Relaxed structures from a DFT study of these cases:
- Cu in place of one W atom 1.2 Å below the Si-terminated tetragonal WSi2(112) surface
- Cu in place of one W atom 3.1 Å below the Si-terminated tetragonal WSi2(112) surface
- Cu in place of one W atom 5.1 Å below the Si-terminated tetragonal WSi2(112) surface

They can include metastable forms, forms that only their symmetry keeps from distorting, and reference structures, such as a clean host or a free molecule. Many lattices were held, and may come from another functional. Learned potentials proposed many of the starting structures, and made any amorphous part.

A slab (1 Cu, 48 Si and 19 W atoms), relaxed in rev-vdW-DF2 with the first 20 atoms held:
68
Lattice="9.1245 0 0 -4.5622 9.0855 0 0 0 24" pbc="T T F"
Si 2.281 3.577 5.5
Si 6.843 3.577 5.5
Si -2.281 8.12 5.5
Si 2.281 8.12 5.5
Si 0 2.423 6.17
Si 4.562 2.423 6.17
Si 0 6.966 6.17
Si 4.562 6.966 6.17
W 2.281 1.302 6.821
W 6.843 1.302 6.821
W -2.281 5.844 6.821
W 2.281 5.844 6.821
Si 0 0.18 7.473
Si 4.562 0.18 7.473
Si 0 4.723 7.473
Si 4.562 4.723 7.473
Si 2.281 3.569 8.143
Si 6.843 3.569 8.143
Si -2.281 8.111 8.143
Si 2.281 8.111 8.143
W -0.002 2.439 8.819
W 4.566 2.439 8.82
W -0.002 6.983 8.816
W 4.564 6.983 8.816
Si 2.28 1.298 9.416
Si 6.843 1.302 9.422
Si -2.282 5.847 9.419
Si 2.28 5.846 9.41
Si 0.002 0.154 10.108
Si 4.562 0.154 10.107
Si -0.002 4.7 10.108
Si 4.565 4.702 10.109
W 2.281 3.564 10.759
W 6.843 3.574 10.78
W -2.28 8.116 10.772
W 2.281 8.105 10.788
Si 0.002 2.442 11.46
Si 4.559 2.442 11.46
Si 0.002 6.984 11.459
Si 4.56 6.984 11.461
Si 2.281 5.813 12.025
Si 2.28 1.299 12.103
Si 6.845 1.299 12.093
Si -2.28 5.848 12.11
W -0.012 0.149 12.736
W 4.576 0.15 12.738
W 0.007 4.71 12.737
W 4.557 4.708 12.738
Si 2.281 3.562 13.347
Si 6.841 3.561 13.353
Si -2.281 8.112 13.375
Si 2.283 8.137 13.401
Si 0.017 2.485 14.23
Si 4.551 2.473 14.222
Si -0.035 6.978 14.207
Si 4.604 6.983 14.213
Cu 2.29 5.863 14.484
W 6.843 1.275 14.641
W 2.278 1.289 14.658
W -2.278 5.794 14.679
Si -0.029 0.168 15.356
Si 4.605 0.156 15.359
Si 0.057 4.725 15.427
Si 4.523 4.717 15.416
Si 6.886 3.47 15.846
Si -2.241 8.059 15.893
Si 2.292 3.5 16.048
Si 2.317 8.061 16.081

A slab (1 Cu, 48 Si and 19 W atoms), relaxed in rev-vdW-DF2 with the first 20 atoms held:
68
Lattice="9.1245 0 0 -4.5622 9.0855 0 0 0 24" pbc="T T F"
Si 2.281 3.577 5.5
Si 6.843 3.577 5.5
Si -2.281 8.12 5.5
Si 2.281 8.12 5.5
Si 0 2.423 6.17
Si 4.562 2.423 6.17
Si 0 6.966 6.17
Si 4.562 6.966 6.17
W 2.281 1.302 6.821
W 6.843 1.302 6.821
W -2.281 5.844 6.821
W 2.281 5.844 6.821
Si 0 0.18 7.473
Si 4.562 0.18 7.473
Si 0 4.723 7.473
Si 4.562 4.723 7.473
Si 2.281 3.569 8.143
Si 6.843 3.569 8.143
Si -2.281 8.111 8.143
Si 2.281 8.111 8.143
W 0 2.434 8.815
W 4.562 2.441 8.843
W -0.001 6.981 8.826
W 4.562 6.986 8.82
Si 2.28 1.298 9.423
Si 6.844 1.298 9.422
Si -2.287 5.843 9.421
Si 2.287 5.843 9.423
Si 0 0.151 10.115
Si 4.563 0.155 10.118
Si 0.001 4.685 10.06
Si 4.562 4.708 10.121
W 2.271 3.572 10.778
W 6.853 3.573 10.777
W -2.281 8.102 10.781
W 2.281 8.103 10.782
Si 0.001 2.426 11.42
Si 0 7.013 11.448
Si 4.561 2.439 11.472
Si 4.562 7 11.473
Si 2.281 1.295 12.108
Si 6.844 1.296 12.108
Si -2.282 5.838 12.107
Si 2.282 5.837 12.108
Cu -0.001 4.707 12.512
W 4.563 0.14 12.735
W 0.001 0.198 12.741
W 4.564 4.709 12.737
Si 2.323 3.557 13.359
Si 6.802 3.559 13.354
Si -2.267 8.096 13.385
Si 2.269 8.094 13.383
Si 4.564 2.482 14.249
Si 4.565 6.996 14.192
Si 0.001 7.118 14.402
Si 0.002 2.349 14.475
W 2.295 1.282 14.656
W 6.832 1.281 14.655
W -2.298 5.817 14.657
W 2.3 5.816 14.659
Si 0.006 4.698 15.034
Si 0.004 0.105 15.368
Si 4.563 0.221 15.384
Si 4.567 4.754 15.371
Si 2.36 3.522 15.902
Si 6.818 3.527 15.889
Si -2.301 8.042 15.95
Si 2.3 8.042 15.943

A slab (1 Cu, 48 Si and 19 W atoms), relaxed in rev-vdW-DF2 with the first 20 atoms held:
68
Lattice="9.1245 0 0 -4.5622 9.0855 0 0 0 24" pbc="T T F"
Si 2.281 3.577 5.5
Si 6.843 3.577 5.5
Si -2.281 8.12 5.5
Si 2.281 8.12 5.5
Si 0 2.423 6.17
Si 4.562 2.423 6.17
Si 0 6.966 6.17
Si 4.562 6.966 6.17
W 2.281 1.302 6.821
W 6.843 1.302 6.821
W -2.281 5.844 6.821
W 2.281 5.844 6.821
Si 0 0.18 7.473
Si 4.562 0.18 7.473
Si 0 4.723 7.473
Si 4.562 4.723 7.473
Si 2.281 3.569 8.143
Si 6.843 3.569 8.143
Si -2.281 8.111 8.143
Si 2.281 8.111 8.143
W -0.006 2.43 8.828
W 4.568 2.43 8.828
W 0 6.983 8.812
W 4.56 6.984 8.814
Si 2.281 1.302 9.415
Si 6.843 1.339 9.4
Si -2.282 5.847 9.433
Si 2.281 5.838 9.393
Si 0.01 0.146 10.123
Si 4.555 0.146 10.124
Si 0.002 4.712 10.107
Si 4.561 4.712 10.105
Cu 2.285 8.094 10.722
W 2.282 3.592 10.756
W 6.842 3.561 10.766
W -2.281 8.116 10.762
Si 0.001 2.446 11.474
Si 4.562 2.447 11.476
Si -0.01 7.012 11.467
Si 4.572 7.011 11.467
Si 2.281 1.298 12.083
Si 6.844 1.303 12.124
Si -2.281 5.843 12.108
Si 2.281 5.815 12.119
W 0.004 0.169 12.737
W 4.56 0.168 12.736
W 0.009 4.72 12.723
W 4.554 4.72 12.723
Si 2.282 3.558 13.352
Si 6.845 3.562 13.351
Si -2.28 8.088 13.362
Si 2.28 8.109 13.356
Si -0.006 2.474 14.256
Si 4.561 2.475 14.257
Si -0.006 7.019 14.29
Si 4.562 7.018 14.29
W 2.283 1.267 14.638
W 6.846 1.283 14.669
W -2.28 5.806 14.669
W 2.283 5.821 14.654
Si -0.02 0.181 15.363
Si 4.555 0.182 15.364
Si -0.008 4.722 15.358
Si 4.536 4.717 15.36
Si 2.179 3.488 15.873
Si 6.739 3.487 15.866
Si -2.38 8.035 15.895
Si 2.191 8.031 15.891
